Relaxed structures: NaLiSc2Te4

In NaLiSc2Te4, every Li atom was replaced by Cu, Ag or Hg. Each began in the structure of NaLiSc2Te4, and the atoms and the lattice relaxed within its symmetry.

NaLiSc2Te4 (P4/mmm), relaxed in PBEsol (VASP):
{"group": "P4/mmm", "cell": {"a": 5.935, "c": 5.787}, "sites": [["Li", "1b", 0, 0, 0.5], ["Na", "1d", 0.5, 0.5, 0.5], ["Sc", "2f", 0, 0.5, 0], ["Te", "1a", 0, 0, 0], ["Te", "1c", 0.5, 0.5, 0], ["Te", "2e", 0, 0.5, 0.5]]}

NaLiSc2Te4 (P4/mmm), relaxed in r2SCAN (our DFT code):
{"group": "P4/mmm", "cell": {"a": 6.026, "c": 5.829}, "sites": [["Li", "1b", 0, 0, 0.5], ["Na", "1d", 0.5, 0.5, 0.5], ["Sc", "2f", 0, 0.5, 0], ["Te", "1a", 0, 0, 0], ["Te", "1c", 0.5, 0.5, 0], ["Te", "2e", 0, 0.5, 0.5]]}

NaLiSc2Te4 (P4/mmm), relaxed in AM05 (SIESTA):
{"group": "P4/mmm", "cell": {"a": 5.975, "c": 5.808}, "sites": [["Li", "1b", 0, 0, 0.5], ["Na", "1d", 0.5, 0.5, 0.5], ["Sc", "2f", 0, 0.5, 0], ["Te", "1a", 0, 0, 0], ["Te", "1c", 0.5, 0.5, 0], ["Te", "2e", 0, 0.5, 0.5]]}

NaCuSc2Te4 (P4/mmm), unstable to distortion according to a learned potential, relaxed in PBEsol (VASP):
{"group": "P4/mmm", "cell": {"a": 5.836, "c": 5.798}, "sites": [["Cu", "1b", 0, 0, 0.5], ["Na", "1d", 0.5, 0.5, 0.5], ["Sc", "2f", 0, 0.5, 0], ["Te", "1a", 0, 0, 0], ["Te", "1c", 0.5, 0.5, 0], ["Te", "2e", 0, 0.5, 0.5]]}

NaCuSc2Te4 (P4/mmm), unstable to distortion according to a learned potential, relaxed in r2SCAN (our DFT code):
{"group": "P4/mmm", "cell": {"a": 5.928, "c": 5.843}, "sites": [["Cu", "1b", 0, 0, 0.5], ["Na", "1d", 0.5, 0.5, 0.5], ["Sc", "2f", 0, 0.5, 0], ["Te", "1a", 0, 0, 0], ["Te", "1c", 0.5, 0.5, 0], ["Te", "2e", 0, 0.5, 0.5]]}

NaCuSc2Te4 (P4/mmm), unstable to distortion according to a learned potential, relaxed in AM05 (SIESTA):
{"group": "P4/mmm", "cell": {"a": 5.876, "c": 5.816}, "sites": [["Cu", "1b", 0, 0, 0.5], ["Na", "1d", 0.5, 0.5, 0.5], ["Sc", "2f", 0, 0.5, 0], ["Te", "1a", 0, 0, 0], ["Te", "1c", 0.5, 0.5, 0], ["Te", "2e", 0, 0.5, 0.5]]}

NaAgSc2Te4 (P4/mmm), relaxed in PBEsol (VASP):
{"group": "P4/mmm", "cell": {"a": 5.905, "c": 5.867}, "sites": [["Ag", "1b", 0, 0, 0.5], ["Na", "1d", 0.5, 0.5, 0.5], ["Sc", "2f", 0, 0.5, 0], ["Te", "1a", 0, 0, 0], ["Te", "1c", 0.5, 0.5, 0], ["Te", "2e", 0, 0.5, 0.5]]}

NaAgSc2Te4 (P4/mmm), relaxed in AM05 (SIESTA):
{"group": "P4/mmm", "cell": {"a": 5.945, "c": 5.894}, "sites": [["Ag", "1b", 0, 0, 0.5], ["Na", "1d", 0.5, 0.5, 0.5], ["Sc", "2f", 0, 0.5, 0], ["Te", "1a", 0, 0, 0], ["Te", "1c", 0.5, 0.5, 0], ["Te", "2e", 0, 0.5, 0.5]]}

NaHgSc2Te4 (P4/mmm), relaxed in PBEsol (VASP):
{"group": "P4/mmm", "cell": {"a": 5.93, "c": 6.041}, "sites": [["Hg", "1b", 0, 0, 0.5], ["Na", "1d", 0.5, 0.5, 0.5], ["Sc", "2f", 0, 0.5, 0], ["Te", "1a", 0, 0, 0], ["Te", "1c", 0.5, 0.5, 0], ["Te", "2e", 0, 0.5, 0.5]]}

NaHgSc2Te4 (P4/mmm), relaxed in r2SCAN (our DFT code):
{"group": "P4/mmm", "cell": {"a": 6.006, "c": 6.106}, "sites": [["Hg", "1b", 0, 0, 0.5], ["Na", "1d", 0.5, 0.5, 0.5], ["Sc", "2f", 0, 0.5, 0], ["Te", "1a", 0, 0, 0], ["Te", "1c", 0.5, 0.5, 0], ["Te", "2e", 0, 0.5, 0.5]]}

NaHgSc2Te4 (P4/mmm), relaxed in AM05 (SIESTA):
{"group": "P4/mmm", "cell": {"a": 5.969, "c": 6.051}, "sites": [["Hg", "1b", 0, 0, 0.5], ["Na", "1d", 0.5, 0.5, 0.5], ["Sc", "2f", 0, 0.5, 0], ["Te", "1a", 0, 0, 0], ["Te", "1c", 0.5, 0.5, 0], ["Te", "2e", 0, 0.5, 0.5]]}
